Relaxed crystal structures

CdHf2O5 (Cmcm), relaxed in r2SCAN:
{"group": "Cmcm", "cell": {"a": 3.954, "b": 10.619, "c": 10.939}, "sites": [["Cd", "4c", 0, 0.1852, 0.25], ["Hf", "8f", 0, 0.1354, 0.5658], ["O", "4c", 0, 0.7992, 0.25], ["O", "8f", 0, 0.0463, 0.1053], ["O", "8f", 0, 0.3086, 0.0558]]}

CaHf2O5 (P21/c), relaxed in r2SCAN:
{"group": "P2_1/c", "cell": {"a": 6.52, "b": 5.796, "c": 9.362, "beta": 89.31}, "sites": [["Ca", "4e", 0.5145, 0.0364, 0.1697], ["Hf", "4e", 0.0065, 0.0071, 0.1772], ["Hf", "4e", 0.2494, 0.4388, 0.9947], ["O", "4e", 0.967, 0.1518, 0.394], ["O", "4e", 0.2063, 0.0566, 0.9971], ["O", "4e", 0.528, 0.1656, 0.4156], ["O", "4e", 0.2288, 0.3064, 0.2111], ["O", "4e", 0.7874, 0.3255, 0.1817]]}

MgHf2O5 (Cmcm), relaxed in r2SCAN:
{"group": "Cmcm", "cell": {"a": 3.953, "b": 10.297, "c": 10.407}, "sites": [["Mg", "4c", 0, 0.1854, 0.25], ["Hf", "8f", 0, 0.1369, 0.5684], ["O", "4c", 0, 0.7717, 0.25], ["O", "8f", 0, 0.0491, 0.1136], ["O", "8f", 0, 0.3063, 0.0672]]}

CdHf2O5 (Cc), relaxed in r2SCAN:
{"group": "Cc", "cell": {"a": 11.213, "b": 5.402, "c": 7.422, "beta": 110.98}, "sites": [["Hf", "4a", 0, 0.0094, 0], ["Cd", "4a", 0.1502, 0.5069, 0.2293], ["Hf", "4a", 0.8673, 0.4998, 0.2511], ["O", "4a", 0.9834, 0.1808, 0.2441], ["O", "4a", 0.0588, 0.3389, 0.9245], ["O", "4a", 0.9014, 0.3241, 0.5245], ["O", "4a", 0.1847, 0.8871, 0.137], ["O", "4a", 0.8258, 0.8177, 0.3535]]}

ZnHf2O5 (Cc), relaxed in r2SCAN:
{"group": "Cc", "cell": {"a": 10.918, "b": 5.238, "c": 7.495, "beta": 110.72}, "sites": [["Hf", "4a", 0, 0.0069, 0], ["Zn", "4a", 0.1912, 0.574, 0.3266], ["Hf", "4a", 0.8643, 0.5023, 0.2322], ["O", "4a", 0.9793, 0.1788, 0.2362], ["O", "4a", 0.0505, 0.3325, 0.8998], ["O", "4a", 0.8743, 0.308, 0.4977], ["O", "4a", 0.1801, 0.8527, 0.1335], ["O", "4a", 0.8135, 0.8184, 0.344]]}

La2HfO5 (P21/c), relaxed in r2SCAN:
{"group": "P2_1/c", "cell": {"a": 9.424, "b": 5.947, "c": 8.2, "beta": 101.65}, "sites": [["La", "4e", 0.3167, 0.7556, 0.4654], ["La", "4e", 0.0342, 0.2467, 0.3766], ["Hf", "4e", 0.3471, 0.2418, 0.212], ["O", "4e", 0.2251, 0.5174, 0.2345], ["O", "4e", 0.1706, 0.0411, 0.1164], ["O", "4e", 0.5395, 0.4273, 0.2839], ["O", "4e", 0.3511, 0.1719, 0.4647], ["O", "4e", 0.0773, 0.8562, 0.3999]]}

La2HfO5 (C2/c), relaxed in r2SCAN:
{"group": "C2/c", "cell": {"a": 13.455, "b": 5.807, "c": 5.814, "beta": 87.68}, "sites": [["La", "8f", 0.4096, 0.7649, 0.0218], ["Hf", "4c", 0.25, 0.25, 0], ["O", "8f", 0.3976, 0.3576, -0.0412], ["O", "8f", 0.2194, 0.5308, 0.2211], ["O", "4e", 0, 0.5223, 0.25]]}

La2HfO5 (Cmc21), relaxed in r2SCAN:
{"group": "Cmc2_1", "cell": {"a": 4.129, "b": 18.48, "c": 5.979}, "sites": [["La", "4a", 0.5, 0.9104, 0.75], ["La", "4a", 0.5, 0.762, 0.1681], ["Hf", "4a", 0, 0.9232, 0.2182], ["O", "4a", 0, 0.8629, 0.5033], ["O", "4a", 0, 0.8359, 0.0157], ["O", "4a", 0, 0.0217, 0.3905], ["O", "4a", 0.5, 0.9301, 0.1896], ["O", "4a", 0.5, 0.7876, 0.7699]]}
